Relaxed structures from a DFT study of a free-standing 0.44 nm diameter [100] nanowire of NbAs (I41md); 3 atoms per repeat

They can include metastable forms, forms that only their symmetry keeps from distorting, and reference structures, such as a clean host or a free molecule. Many lattices were held, and may come from another functional.

A wire (2 As and 1 Nb atoms), relaxed in PBEsol:
3
Lattice="3.4692 0 0 0 14.5 0 0 -7.25 12.5574" pbc="T F F"
As 1.735 3.355 4.947
Nb 0 2.862 6.727
As 1.735 4.658 7.161

A wire (2 As and 1 Nb atoms), relaxed in r2SCAN:
3
Lattice="3.4692 0 0 0 14.5 0 0 -7.25 12.5574" pbc="T F F"
As 1.735 3.37 4.954
Nb 0 2.846 6.737
As 1.735 4.659 7.145

A wire (2 As and 1 Nb atoms, net moment 1 μB), relaxed in r2SCAN:
3
Lattice="3.4692 0 0 0 14.5 0 0 -7.25 12.5574" pbc="T F F"
As 1.735 3.401 4.968
Nb 0 2.812 6.757
As 1.735 4.662 7.111

A bulk crystal (As), relaxed in r2SCAN with the lattice free:
{"group": "R-3m", "cell": {"a": 3.591, "c": 15.092}, "sites": [["As", "6c", 0, 0, 0.212]]}

A bulk crystal (As), relaxed in PBEsol with the lattice free:
{"group": "R-3m", "cell": {"a": 3.787, "c": 10.079}, "sites": [["As", "6c", 0, 0, 0.2306]]}

A bulk crystal (As), relaxed in RPBE with the lattice free:
{"group": "R-3m", "cell": {"a": 3.648, "c": 21.169}, "sites": [["As", "6c", 0, 0, 0.1996]]}
